Relaxed surfaces of PrIrGe (Pnma)

Miller indices refer to the conventional cell with roughly a = 7.4 Å, b = 4.5 Å, c = 7.3 Å. A slab's termination, or an adsorbate's site, needn't be the most stable one. Unless it was free, the lattice is the bulk crystal's, which may come from another functional.

A (101) slab (8 Ge, 8 Ir and 8 Pr atoms), relaxed in r2SCAN:
24
Lattice="4.4958 0 0 0 10.3744 0 0 0 24.2657" pbc="T T F"
Pr 3.372 1.037 7.851
Pr 1.124 5.919 7.892
Ge 3.372 8.247 8.028
Ir 1.124 2.904 8.719
Ge 3.372 4.026 9.005
Ir 1.124 8.733 9.106
Ir 3.372 6.491 9.832
Ge 1.124 0.815 10
Ir 3.372 2.035 10.717
Ge 1.124 7.198 11.058
Pr 3.372 9.351 11.132
Pr 1.124 4.05 11.315
Pr 3.372 6.076 12.95
Pr 1.124 0.774 13.134
Ge 3.372 2.928 13.208
Ir 1.124 8.09 13.548
Ge 3.372 9.31 14.266
Ir 1.124 3.634 14.433
Ir 3.372 1.392 15.16
Ge 1.124 6.099 15.26
Ir 3.372 7.222 15.547
Ge 1.124 1.879 16.237
Pr 3.372 4.206 16.373
Pr 1.124 9.088 16.414

A (101) slab with O added as an adsorbate (16 Ge, 16 Ir, 1 O and 16 Pr atoms), relaxed in r2SCAN with the first 24 atoms held:
49
Lattice="8.9916 0 0 0 10.3744 0 0 0 24.2657" pbc="T T F"
Pr 3.372 1.037 6.601
Pr 7.868 1.037 6.601
Pr 1.124 5.919 6.642
Pr 5.62 5.919 6.642
Ge 3.372 8.247 6.778
Ge 7.868 8.247 6.778
Ir 1.124 2.904 7.469
Ir 5.62 2.904 7.469
Ge 3.372 4.026 7.755
Ge 7.868 4.026 7.755
Ir 1.124 8.733 7.856
Ir 5.62 8.733 7.856
Ir 3.372 6.491 8.582
Ir 7.868 6.491 8.582
Ge 1.124 0.815 8.75
Ge 5.62 0.815 8.75
Ir 3.372 2.035 9.467
Ir 7.868 2.035 9.467
Ge 1.124 7.198 9.808
Ge 5.62 7.198 9.808
Pr 3.372 9.351 9.882
Pr 7.868 9.351 9.882
Pr 1.124 4.05 10.065
Pr 5.62 4.05 10.065
Pr 7.868 6.036 11.71
Pr 3.372 6.1 11.731
Pr 1.144 0.754 11.894
Pr 5.599 0.754 11.894
Ge 3.372 2.936 11.938
Ge 7.868 2.889 11.934
Ir 1.096 8.108 12.331
Ir 5.648 8.108 12.331
Ge 7.868 9.246 12.922
Ir 1.126 3.665 13.146
Ir 5.618 3.666 13.146
Ge 3.372 9.302 13.124
Ir 7.867 1.349 13.893
Ir 3.372 1.404 13.891
Ge 1.123 6.117 14.021
Ge 5.621 6.117 14.021
Ir 3.372 7.197 14.32
Ir 7.868 7.186 14.319
Ge 1.132 1.92 14.953
Ge 5.611 1.92 14.953
Pr 3.372 4.21 15.128
Pr 7.868 4.182 15.086
Pr 0.878 9.188 15.326
Pr 5.866 9.188 15.326
O 7.868 8.582 16.142

A (101) slab with O added as an adsorbate (16 Ge, 16 Ir, 1 O and 16 Pr atoms), relaxed in r2SCAN with the first 24 atoms held:
49
Lattice="8.9916 0 0 0 10.3744 0 0 0 24.2657" pbc="T T F"
Pr 3.372 1.037 6.601
Pr 7.868 1.037 6.601
Pr 1.124 5.919 6.642
Pr 5.62 5.919 6.642
Ge 3.372 8.247 6.778
Ge 7.868 8.247 6.778
Ir 1.124 2.904 7.469
Ir 5.62 2.904 7.469
Ge 3.372 4.026 7.755
Ge 7.868 4.026 7.755
Ir 1.124 8.733 7.856
Ir 5.62 8.733 7.856
Ir 3.372 6.491 8.582
Ir 7.868 6.491 8.582
Ge 1.124 0.815 8.75
Ge 5.62 0.815 8.75
Ir 3.372 2.035 9.467
Ir 7.868 2.035 9.467
Ge 1.124 7.198 9.808
Ge 5.62 7.198 9.808
Pr 3.372 9.351 9.882
Pr 7.868 9.351 9.882
Pr 1.124 4.05 10.065
Pr 5.62 4.05 10.065
Pr 3.387 6.086 11.738
Pr 7.853 6.086 11.738
Pr 1.124 0.828 11.866
Pr 5.62 0.782 11.889
Ge 3.403 2.944 11.986
Ge 7.837 2.944 11.986
Ir 1.124 8.132 12.296
Ir 5.62 8.122 12.319
Ir 1.124 3.732 12.991
Ge 3.364 9.34 13.008
Ge 7.876 9.34 13.008
Ir 5.62 3.695 13.158
Ir 3.393 1.424 13.955
Ir 7.847 1.424 13.955
Ge 1.124 6.178 13.985
Ge 5.62 6.088 14.109
Ir 3.381 7.254 14.305
Ir 7.859 7.254 14.305
Ge 1.124 1.901 14.937
Ge 5.62 1.984 14.984
Pr 1.124 9.1 15.165
Pr 5.62 9.148 15.152
Pr 3.178 4.198 15.289
Pr 8.061 4.198 15.289
O 1.124 3.367 16.158

A (101) slab with O added as an adsorbate (16 Ge, 16 Ir, 1 O and 16 Pr atoms), relaxed in r2SCAN with the first 24 atoms held:
49
Lattice="8.9916 0 0 0 10.3744 0 0 0 24.2657" pbc="T T F"
Pr 3.372 1.037 6.601
Pr 7.868 1.037 6.601
Pr 1.124 5.919 6.642
Pr 5.62 5.919 6.642
Ge 3.372 8.247 6.778
Ge 7.868 8.247 6.778
Ir 1.124 2.904 7.469
Ir 5.62 2.904 7.469
Ge 3.372 4.026 7.755
Ge 7.868 4.026 7.755
Ir 1.124 8.733 7.856
Ir 5.62 8.733 7.856
Ir 3.372 6.491 8.582
Ir 7.868 6.491 8.582
Ge 1.124 0.815 8.75
Ge 5.62 0.815 8.75
Ir 3.372 2.035 9.467
Ir 7.868 2.035 9.467
Ge 1.124 7.198 9.808
Ge 5.62 7.198 9.808
Pr 3.372 9.351 9.882
Pr 7.868 9.351 9.882
Pr 1.124 4.05 10.065
Pr 5.62 4.05 10.065
Pr 3.493 6.078 11.69
Pr 7.746 6.078 11.69
Pr 1.124 0.74 11.831
Pr 5.62 0.694 11.91
Ge 3.401 2.914 11.951
Ge 7.838 2.914 11.951
Ir 1.124 8.027 12.229
Ir 5.62 8.125 12.31
Ir 1.124 3.522 13.12
Ir 5.62 3.653 13.122
Ge 3.195 9.302 13.194
Ge 8.045 9.302 13.194
Ge 1.124 5.945 13.562
Ir 3.375 1.408 13.876
Ir 7.865 1.408 13.876
Ge 5.62 5.994 14.144
Ir 3.342 7.132 14.321
Ir 7.898 7.132 14.321
Ge 1.124 1.657 14.871
Ge 5.62 1.976 14.937
Pr 5.62 9.084 15.113
Pr 3.023 4.281 15.412
Pr 8.217 4.281 15.412
Pr 1.124 7.413 16.123
O 1.124 5.186 16.538

A (101) slab with O2H added as an adsorbate (16 Ge, 1 H, 16 Ir, 2 O and 16 Pr atoms), relaxed in r2SCAN with the first 24 atoms held:
51
Lattice="8.9916 0 0 0 10.3744 0 0 0 24.2657" pbc="T T F"
Pr 3.372 1.037 6.601
Pr 7.868 1.037 6.601
Pr 1.124 5.919 6.642
Pr 5.62 5.919 6.642
Ge 3.372 8.247 6.778
Ge 7.868 8.247 6.778
Ir 1.124 2.904 7.469
Ir 5.62 2.904 7.469
Ge 3.372 4.026 7.755
Ge 7.868 4.026 7.755
Ir 1.124 8.733 7.856
Ir 5.62 8.733 7.856
Ir 3.372 6.491 8.582
Ir 7.868 6.491 8.582
Ge 1.124 0.815 8.75
Ge 5.62 0.815 8.75
Ir 3.372 2.035 9.467
Ir 7.868 2.035 9.467
Ge 1.124 7.198 9.808
Ge 5.62 7.198 9.808
Pr 3.372 9.351 9.882
Pr 7.868 9.351 9.882
Pr 1.124 4.05 10.065
Pr 5.62 4.05 10.065
Pr 3.369 6.039 11.675
Pr 7.869 6.11 11.729
Pr 1.102 0.756 11.895
Pr 5.642 0.767 11.9
Ge 3.369 2.894 11.942
Ge 7.875 2.939 11.956
Ir 1.139 8.095 12.303
Ir 5.604 8.086 12.28
Ge 3.383 9.295 12.931
Ge 7.851 9.293 13.107
Ir 1.136 3.651 13.185
Ir 5.618 3.685 13.153
Ir 3.375 1.37 13.919
Ir 7.88 1.401 13.907
Ge 1.097 6.106 14.026
Ge 5.645 6.126 14.024
Ir 3.365 7.158 14.179
Ir 7.871 7.216 14.354
Ge 5.638 1.926 14.947
Ge 1.125 1.903 14.988
Pr 3.38 4.191 15.128
Pr 7.866 4.208 15.14
Pr 1.329 9.137 15.261
Pr 5.374 9.127 15.337
H 3.612 0.593 16.607
O 3.379 9.023 16.632
O 3.948 10.272 17.221

A (101) slab with O2H added as an adsorbate (16 Ge, 1 H, 16 Ir, 2 O and 16 Pr atoms), relaxed in r2SCAN with the first 24 atoms held:
51
Lattice="8.9916 0 0 0 10.3744 0 0 0 24.2657" pbc="T T F"
Pr 3.372 1.037 6.601
Pr 7.868 1.037 6.601
Pr 1.124 5.919 6.642
Pr 5.62 5.919 6.642
Ge 3.372 8.247 6.778
Ge 7.868 8.247 6.778
Ir 1.124 2.904 7.469
Ir 5.62 2.904 7.469
Ge 3.372 4.026 7.755
Ge 7.868 4.026 7.755
Ir 1.124 8.733 7.856
Ir 5.62 8.733 7.856
Ir 3.372 6.491 8.582
Ir 7.868 6.491 8.582
Ge 1.124 0.815 8.75
Ge 5.62 0.815 8.75
Ir 3.372 2.035 9.467
Ir 7.868 2.035 9.467
Ge 1.124 7.198 9.808
Ge 5.62 7.198 9.808
Pr 3.372 9.351 9.882
Pr 7.868 9.351 9.882
Pr 1.124 4.05 10.065
Pr 5.62 4.05 10.065
Pr 7.871 6.04 11.666
Pr 3.372 6.108 11.73
Pr 1.148 0.754 11.896
Pr 5.601 0.759 11.897
Ge 7.871 2.894 11.937
Ge 3.371 2.937 11.952
Ir 1.107 8.083 12.281
Ir 5.643 8.076 12.293
Ge 7.859 9.276 12.934
Ge 3.38 9.299 13.113
Ir 1.121 3.66 13.171
Ir 5.62 3.666 13.167
Ir 3.378 1.402 13.904
Ir 7.874 1.368 13.897
Ge 1.15 6.113 14.023
Ge 5.593 6.12 14.025
Ir 7.871 7.142 14.2
Ir 3.366 7.214 14.343
Ge 1.134 1.902 14.964
Ge 5.62 1.919 14.961
Pr 3.374 4.208 15.141
Pr 7.872 4.174 15.126
Pr 0.859 9.157 15.286
Pr 5.876 9.191 15.342
H 7.515 7.372 16.442
O 7.87 9.264 16.738
O 7.197 8.018 17.159

A (101) slab (16 Ge, 16 Ir and 16 Pr atoms), relaxed in r2SCAN with the first 24 atoms held:
48
Lattice="8.9916 0 0 0 10.3744 0 0 0 24.2657" pbc="T T F"
Pr 3.372 1.037 6.601
Pr 7.868 1.037 6.601
Pr 1.124 5.919 6.642
Pr 5.62 5.919 6.642
Ge 3.372 8.247 6.778
Ge 7.868 8.247 6.778
Ir 1.124 2.904 7.469
Ir 5.62 2.904 7.469
Ge 3.372 4.026 7.755
Ge 7.868 4.026 7.755
Ir 1.124 8.733 7.856
Ir 5.62 8.733 7.856
Ir 3.372 6.491 8.582
Ir 7.868 6.491 8.582
Ge 1.124 0.815 8.75
Ge 5.62 0.815 8.75
Ir 3.372 2.035 9.467
Ir 7.868 2.035 9.467
Ge 1.124 7.198 9.808
Ge 5.62 7.198 9.808
Pr 3.372 9.351 9.882
Pr 7.868 9.351 9.882
Pr 1.124 4.05 10.065
Pr 5.62 4.05 10.065
Pr 3.372 6.076 11.699
Pr 7.867 6.076 11.7
Pr 1.124 0.771 11.879
Pr 5.622 0.771 11.879
Ge 3.373 2.923 11.954
Ge 7.869 2.924 11.956
Ir 1.124 8.081 12.293
Ir 5.619 8.081 12.292
Ge 3.372 9.308 13.013
Ge 7.868 9.308 13.013
Ir 1.125 3.636 13.184
Ir 5.621 3.636 13.184
Ir 3.372 1.391 13.909
Ir 7.868 1.391 13.91
Ge 1.124 6.1 14.012
Ge 5.62 6.1 14.012
Ir 3.371 7.221 14.296
Ir 7.868 7.22 14.297
Ge 1.125 1.873 14.979
Ge 5.62 1.872 14.979
Pr 3.374 4.211 15.116
Pr 7.869 4.21 15.118
Pr 1.125 9.085 15.161
Pr 5.62 9.085 15.162

A (101) slab with C added as an adsorbate (1 C, 16 Ge, 16 Ir and 16 Pr atoms), relaxed in r2SCAN with the first 26 atoms held:
49
Lattice="8.9916 0 0 0 10.3744 0 0 0 24.2657" pbc="T T F"
Pr 3.372 1.037 6.601
Pr 7.868 1.037 6.601
Pr 1.124 5.919 6.642
Pr 5.62 5.919 6.642
Ge 3.372 8.247 6.778
Ge 7.868 8.247 6.778
Ir 1.124 2.904 7.469
Ir 5.62 2.904 7.469
Ge 3.372 4.026 7.755
Ge 7.868 4.026 7.755
Ir 1.124 8.733 7.856
Ir 5.62 8.733 7.856
Ir 3.372 6.491 8.582
Ir 7.868 6.491 8.582
Ge 1.124 0.815 8.75
Ge 5.62 0.815 8.75
Ir 3.372 2.035 9.467
Ir 7.868 2.035 9.467
Ge 1.124 7.198 9.808
Ge 5.62 7.198 9.808
Pr 3.372 9.351 9.882
Pr 7.868 9.351 9.882
Pr 1.124 4.05 10.065
Pr 5.62 4.05 10.065
Pr 3.372 6.076 11.7
Pr 7.868 6.076 11.7
Pr 1.186 0.872 11.926
Pr 5.557 0.872 11.926
Ge 7.868 2.945 12.002
Ge 3.372 2.951 12.131
Ir 1.089 8.124 12.293
Ir 5.655 8.124 12.293
Ge 3.372 9.211 12.753
Ge 7.868 9.351 12.869
Ir 1.085 3.909 13.117
Ir 5.658 3.909 13.117
Ir 7.868 1.314 14.01
Ge 1.198 6.263 14.071
Ge 5.545 6.263 14.071
Ir 7.868 7.282 14.26
Ir 3.372 0.859 14.376
Ir 3.372 7.54 14.516
Ge 1.164 1.998 14.862
Ge 5.579 1.998 14.862
C 3.372 9.449 15.027
Pr 3.372 4.246 15.059
Pr 7.868 4.247 15.068
Pr 0.829 9.271 15.225
Pr 5.914 9.271 15.225

A (101) slab with C added as an adsorbate (1 C, 16 Ge, 16 Ir and 16 Pr atoms), relaxed in r2SCAN with the first 26 atoms held:
49
Lattice="8.9916 0 0 0 10.3744 0 0 0 24.2657" pbc="T T F"
Pr 3.372 1.037 6.601
Pr 7.868 1.037 6.601
Pr 1.124 5.919 6.642
Pr 5.62 5.919 6.642
Ge 3.372 8.247 6.778
Ge 7.868 8.247 6.778
Ir 1.124 2.904 7.469
Ir 5.62 2.904 7.469
Ge 3.372 4.026 7.755
Ge 7.868 4.026 7.755
Ir 1.124 8.733 7.856
Ir 5.62 8.733 7.856
Ir 3.372 6.491 8.582
Ir 7.868 6.491 8.582
Ge 1.124 0.815 8.75
Ge 5.62 0.815 8.75
Ir 3.372 2.035 9.467
Ir 7.868 2.035 9.467
Ge 1.124 7.198 9.808
Ge 5.62 7.198 9.808
Pr 3.372 9.351 9.882
Pr 7.868 9.351 9.882
Pr 1.124 4.05 10.065
Pr 5.62 4.05 10.065
Pr 3.372 6.076 11.7
Pr 7.868 6.076 11.7
Pr 1.127 0.768 11.901
Pr 5.616 0.769 11.901
Ge 7.868 2.919 11.936
Ge 3.372 2.923 11.955
Ir 1.096 8.08 12.305
Ir 5.65 8.078 12.306
Ge 3.374 9.313 13.038
Ge 7.865 9.257 13.041
Ir 1.11 3.636 13.161
Ir 5.634 3.637 13.162
Ir 3.371 1.419 13.929
Ir 7.867 1.387 13.885
Ge 1.143 6.084 13.93
Ge 5.598 6.082 13.929
Ir 3.372 7.244 14.316
Ir 7.863 7.324 14.663
Ge 1.122 1.922 14.998
Ge 5.621 1.924 14.998
Pr 3.371 4.242 15.132
Pr 7.868 4.174 15.152
Pr 1.181 9.199 15.243
Pr 5.556 9.205 15.257
C 7.822 7.893 16.313

A (101) slab with O added as an adsorbate (16 Ge, 16 Ir, 1 O and 16 Pr atoms), relaxed in r2SCAN with the first 26 atoms held:
49
Lattice="8.9916 0 0 0 10.3744 0 0 0 24.2657" pbc="T T F"
Pr 3.372 1.037 6.601
Pr 7.868 1.037 6.601
Pr 1.124 5.919 6.642
Pr 5.62 5.919 6.642
Ge 3.372 8.247 6.778
Ge 7.868 8.247 6.778
Ir 1.124 2.904 7.469
Ir 5.62 2.904 7.469
Ge 3.372 4.026 7.755
Ge 7.868 4.026 7.755
Ir 1.124 8.733 7.856
Ir 5.62 8.733 7.856
Ir 3.372 6.491 8.582
Ir 7.868 6.491 8.582
Ge 1.124 0.815 8.75
Ge 5.62 0.815 8.75
Ir 3.372 2.035 9.467
Ir 7.868 2.035 9.467
Ge 1.124 7.198 9.808
Ge 5.62 7.198 9.808
Pr 3.372 9.351 9.882
Pr 7.868 9.351 9.882
Pr 1.124 4.05 10.065
Pr 5.62 4.05 10.065
Pr 3.372 6.076 11.7
Pr 7.868 6.076 11.7
Pr 1.139 0.754 11.893
Pr 5.603 0.755 11.893
Ge 3.371 2.929 11.935
Ge 7.867 2.902 11.935
Ir 1.1 8.112 12.326
Ir 5.642 8.112 12.325
Ge 7.866 9.247 12.921
Ir 1.123 3.662 13.142
Ir 5.619 3.662 13.142
Ge 3.371 9.305 13.12
Ir 3.371 1.405 13.89
Ir 7.866 1.352 13.89
Ge 1.125 6.116 14.009
Ge 5.616 6.116 14.009
Ir 3.37 7.193 14.299
Ir 7.865 7.185 14.322
Ge 1.131 1.921 14.953
Ge 5.61 1.921 14.953
Pr 3.371 4.215 15.122
Pr 7.866 4.19 15.076
Pr 0.875 9.186 15.323
Pr 5.863 9.187 15.321
O 7.864 8.58 16.14

A (101) slab with O added as an adsorbate (16 Ge, 16 Ir, 1 O and 16 Pr atoms), relaxed in r2SCAN with the first 26 atoms held:
49
Lattice="8.9916 0 0 0 10.3744 0 0 0 24.2657" pbc="T T F"
Pr 3.372 1.037 6.601
Pr 7.868 1.037 6.601
Pr 1.124 5.919 6.642
Pr 5.62 5.919 6.642
Ge 3.372 8.247 6.778
Ge 7.868 8.247 6.778
Ir 1.124 2.904 7.469
Ir 5.62 2.904 7.469
Ge 3.372 4.026 7.755
Ge 7.868 4.026 7.755
Ir 1.124 8.733 7.856
Ir 5.62 8.733 7.856
Ir 3.372 6.491 8.582
Ir 7.868 6.491 8.582
Ge 1.124 0.815 8.75
Ge 5.62 0.815 8.75
Ir 3.372 2.035 9.467
Ir 7.868 2.035 9.467
Ge 1.124 7.198 9.808
Ge 5.62 7.198 9.808
Pr 3.372 9.351 9.882
Pr 7.868 9.351 9.882
Pr 1.124 4.05 10.065
Pr 5.62 4.05 10.065
Pr 3.372 6.076 11.7
Pr 7.868 6.076 11.7
Pr 1.124 0.821 11.866
Pr 5.62 0.774 11.887
Ge 3.403 2.938 11.985
Ge 7.837 2.938 11.985
Ir 1.124 8.122 12.288
Ir 5.62 8.105 12.306
Ir 1.124 3.719 12.988
Ge 3.366 9.329 12.999
Ge 7.874 9.329 12.999
Ir 5.62 3.68 13.151
Ir 3.392 1.41 13.951
Ir 7.848 1.41 13.951
Ge 1.124 6.162 13.969
Ge 5.62 6.073 14.078
Ir 3.381 7.239 14.281
Ir 7.859 7.239 14.281
Ge 1.124 1.885 14.931
Ge 5.62 1.969 14.977
Pr 5.62 9.124 15.143
Pr 1.124 9.083 15.156
Pr 3.178 4.185 15.282
Pr 8.061 4.185 15.282
O 1.124 3.354 16.152

A (101) slab (8 Ge, 8 Ir and 8 Pr atoms), relaxed in RPBE:
24
Lattice="4.5288 0 0 0 10.558 0 0 0 24.2386" pbc="T T F"
Pr 3.397 1.533 7.827
Pr 1.132 6.564 7.86
Ge 3.397 8.88 7.955
Ir 1.132 3.455 8.645
Ge 3.397 4.592 8.906
Ir 1.132 9.428 9.034
Ir 3.397 7.083 9.822
Ge 1.132 1.36 9.994
Ir 3.397 2.58 10.692
Ge 1.132 7.858 11.03
Pr 3.397 10.026 11.093
Pr 1.132 4.669 11.246
Pr 3.397 6.785 12.993
Pr 1.132 1.427 13.146
Ge 3.397 3.595 13.208
Ir 1.132 8.874 13.547
Ge 3.397 10.094 14.245
Ir 1.132 4.37 14.417
Ir 3.397 2.025 15.204
Ge 1.132 6.862 15.332
Ir 3.397 7.999 15.594
Ge 1.132 2.573 16.284
Pr 3.397 4.889 16.378
Pr 1.132 9.921 16.412

A (101) slab with C added as an adsorbate (1 C, 16 Ge, 16 Ir and 16 Pr atoms), relaxed in RPBE with the first 26 atoms held:
49
Lattice="9.0575 0 0 0 10.558 0 0 0 24.2386" pbc="T T F"
Pr 3.397 1.533 6.577
Pr 7.925 1.533 6.577
Pr 1.132 6.564 6.61
Pr 5.661 6.564 6.61
Ge 3.397 8.88 6.705
Ge 7.925 8.88 6.705
Ir 1.132 3.455 7.395
Ir 5.661 3.455 7.395
Ge 3.397 4.592 7.656
Ge 7.925 4.592 7.656
Ir 1.132 9.428 7.784
Ir 5.661 9.428 7.784
Ir 3.397 7.083 8.572
Ir 7.925 7.083 8.572
Ge 1.132 1.36 8.744
Ge 5.661 1.36 8.744
Ir 3.397 2.58 9.442
Ir 7.925 2.58 9.442
Ge 1.132 7.858 9.78
Ge 5.661 7.858 9.78
Pr 3.397 10.026 9.843
Pr 7.925 10.026 9.843
Pr 1.132 4.669 9.996
Pr 5.661 4.669 9.996
Pr 3.397 6.785 11.743
Pr 7.925 6.785 11.743
Pr 1.132 1.403 11.889
Pr 5.667 1.425 11.885
Ge 3.393 3.602 11.943
Ge 7.929 3.598 11.961
Ir 1.139 8.839 12.315
Ir 5.643 8.888 12.282
Ge 3.422 10.113 13.028
Ge 7.914 10.095 12.994
Ir 1.151 4.308 13.183
Ir 5.657 4.354 13.168
Ir 3.401 2.054 13.928
Ir 7.917 2.046 13.96
Ge 1.062 6.735 14.033
Ge 5.716 6.827 14.046
Ir 7.957 7.999 14.324
Ir 3.578 8.069 14.476
Ge 1.133 2.537 15.045
Ge 5.651 2.572 15.026
Pr 7.912 4.864 15.178
Pr 1.063 9.913 15.168
Pr 5.747 9.95 15.196
Pr 3.329 4.847 15.289
C 2.438 7.177 15.645

A (101) slab with C added as an adsorbate (1 C, 16 Ge, 16 Ir and 16 Pr atoms), relaxed in RPBE with the first 26 atoms held:
49
Lattice="9.0575 0 0 0 10.558 0 0 0 24.2386" pbc="T T F"
Pr 3.397 1.533 6.577
Pr 7.925 1.533 6.577
Pr 1.132 6.564 6.61
Pr 5.661 6.564 6.61
Ge 3.397 8.88 6.705
Ge 7.925 8.88 6.705
Ir 1.132 3.455 7.395
Ir 5.661 3.455 7.395
Ge 3.397 4.592 7.656
Ge 7.925 4.592 7.656
Ir 1.132 9.428 7.784
Ir 5.661 9.428 7.784
Ir 3.397 7.083 8.572
Ir 7.925 7.083 8.572
Ge 1.132 1.36 8.744
Ge 5.661 1.36 8.744
Ir 3.397 2.58 9.442
Ir 7.925 2.58 9.442
Ge 1.132 7.858 9.78
Ge 5.661 7.858 9.78
Pr 3.397 10.026 9.843
Pr 7.925 10.026 9.843
Pr 1.132 4.669 9.996
Pr 5.661 4.669 9.996
Pr 3.397 6.785 11.743
Pr 7.925 6.785 11.743
Pr 1.133 1.422 11.908
Pr 5.66 1.422 11.908
Ge 3.397 3.595 11.935
Ge 7.925 3.591 11.957
Ir 1.161 8.863 12.291
Ir 5.632 8.863 12.291
Ge 3.397 10.039 13.04
Ge 7.925 10.106 13.013
Ir 1.144 4.379 13.15
Ir 5.65 4.379 13.15
Ir 3.397 2.024 13.926
Ir 7.926 2.052 13.975
Ge 1.125 6.86 13.994
Ge 5.668 6.86 13.993
Ir 7.925 8.029 14.351
Ir 3.397 8.112 14.748
Ge 1.139 2.618 15.03
Ge 5.654 2.618 15.03
Pr 7.925 4.941 15.128
Pr 3.397 4.885 15.158
Pr 1.068 10.031 15.249
Pr 5.725 10.031 15.25
C 3.398 8.716 16.403

A (101) slab (16 Ge, 16 Ir and 16 Pr atoms), relaxed in RPBE with the first 26 atoms held:
48
Lattice="9.0575 0 0 0 10.558 0 0 0 24.2386" pbc="T T F"
Pr 3.397 1.533 6.577
Pr 7.925 1.533 6.577
Pr 1.132 6.564 6.61
Pr 5.661 6.564 6.61
Ge 3.397 8.88 6.705
Ge 7.925 8.88 6.705
Ir 1.132 3.455 7.395
Ir 5.661 3.455 7.395
Ge 3.397 4.592 7.656
Ge 7.925 4.592 7.656
Ir 1.132 9.428 7.784
Ir 5.661 9.428 7.784
Ir 3.397 7.083 8.572
Ir 7.925 7.083 8.572
Ge 1.132 1.36 8.744
Ge 5.661 1.36 8.744
Ir 3.397 2.58 9.442
Ir 7.925 2.58 9.442
Ge 1.132 7.858 9.78
Ge 5.661 7.858 9.78
Pr 3.397 10.026 9.843
Pr 7.925 10.026 9.843
Pr 1.132 4.669 9.996
Pr 5.661 4.669 9.996
Pr 3.397 6.785 11.743
Pr 7.925 6.785 11.743
Pr 1.132 1.417 11.886
Pr 5.661 1.418 11.887
Ge 3.396 3.588 11.953
Ge 7.926 3.589 11.954
Ir 1.132 8.86 12.29
Ir 5.661 8.86 12.289
Ge 3.397 10.095 12.998
Ge 7.925 10.095 12.997
Ir 1.133 4.363 13.175
Ir 5.661 4.363 13.174
Ir 3.396 2.032 13.953
Ir 7.926 2.032 13.953
Ge 1.133 6.859 14.078
Ge 5.661 6.861 14.079
Ir 3.397 7.998 14.344
Ir 7.926 7.998 14.343
Ge 1.133 2.561 15.03
Ge 5.661 2.562 15.028
Pr 3.397 4.897 15.126
Pr 7.925 4.896 15.126
Pr 1.132 9.909 15.164
Pr 5.661 9.911 15.163
